Relaxed crystal structures

K3AuCl2 (I4/mmm), relaxed in r2SCAN+rVV10:
{"group": "I4/mmm", "cell": {"a": 4.492, "c": 19.059}, "sites": [["K", "2a", 0, 0, 0], ["K", "4e", 0, 0, 0.3291], ["Au", "2b", 0, 0, 0.5], ["Cl", "4e", 0, 0, 0.1664]]}

Cu3BrCl2 (I4/mmm), relaxed in r2SCAN+rVV10:
{"group": "I4/mmm", "cell": {"a": 3.668, "c": 15.22}, "sites": [["Cu", "2a", 0, 0, 0], ["Cu", "4e", 0, 0, 0.3283], ["Br", "2b", 0, 0, 0.5], ["Cl", "4e", 0, 0, 0.1694]]}

Cu3BrCl2 (I-4m2), relaxed in r2SCAN+rVV10:
{"group": "I-4m2", "cell": {"a": 3.847, "c": 16.152}, "sites": [["Br", "2a", 0, 0, 0], ["Cl", "4e", 0, 0, 0.3293], ["Cu", "2c", 0, 0.5, 0.25], ["Cu", "4f", 0, 0.5, 0.5925]]}

Cu3BrCl2 (Cmc21), relaxed in r2SCAN+rVV10:
{"group": "Cmc2_1", "cell": {"a": 11.434, "b": 6.577, "c": 6.351}, "sites": [["Cu", "4a", 0, 0.3179, 0.989], ["Cu", "8b", 0.3262, 0.3405, 0.0135], ["Br", "4a", 0, 0.3283, 0.3708], ["Cl", "8b", 0.3307, 0.3351, 0.3725]]}

Cu3BrCl2 (Imm2), no spin, relaxed in r2SCAN+rVV10:
{"group": "Imm2", "cell": {"a": 3.839, "b": 11.527, "c": 5.396}, "sites": [["Br", "2a", 0, 0, 0], ["Cl", "4d", 0, 0.3301, 0.0003], ["Cu", "2b", 0, 0.5, 0.7802], ["Cu", "4d", 0, 0.1716, 0.736]]}

Cu3BrCl2 (P42/mmc), relaxed in r2SCAN+rVV10:
{"group": "P4_2/mmc", "cell": {"a": 6.609, "c": 6.88}, "sites": [["Cu", "2e", 0, 0, 0.25], ["Cu", "4k", 0.2374, 0.5, 0.5], ["Br", "2f", 0.5, 0.5, 0.25], ["Cl", "4j", 0.2417, 0, 0]]}

Cu3ICl2 (I-4m2), relaxed in r2SCAN+rVV10:
{"group": "I-4m2", "cell": {"a": 4, "c": 15.995}, "sites": [["I", "2a", 0, 0, 0], ["Cl", "4e", 0, 0, 0.324], ["Cu", "2c", 0, 0.5, 0.25], ["Cu", "4f", 0, 0.5, 0.6001]]}

Cu3BrCl2 (P3m1), relaxed in r2SCAN+rVV10:
{"group": "P3m1", "cell": {"a": 3.834, "c": 9.387}, "sites": [["Br", "1a", 0, 0, 0], ["Cu", "1a", 0, 0, 0.2607], ["Cl", "1b", "1/3", "2/3", 0.3339], ["Cu", "1b", "1/3", "2/3", 0.5821], ["Cl", "1c", "2/3", "1/3", 0.6534], ["Cu", "1c", "2/3", "1/3", 0.8955]]}
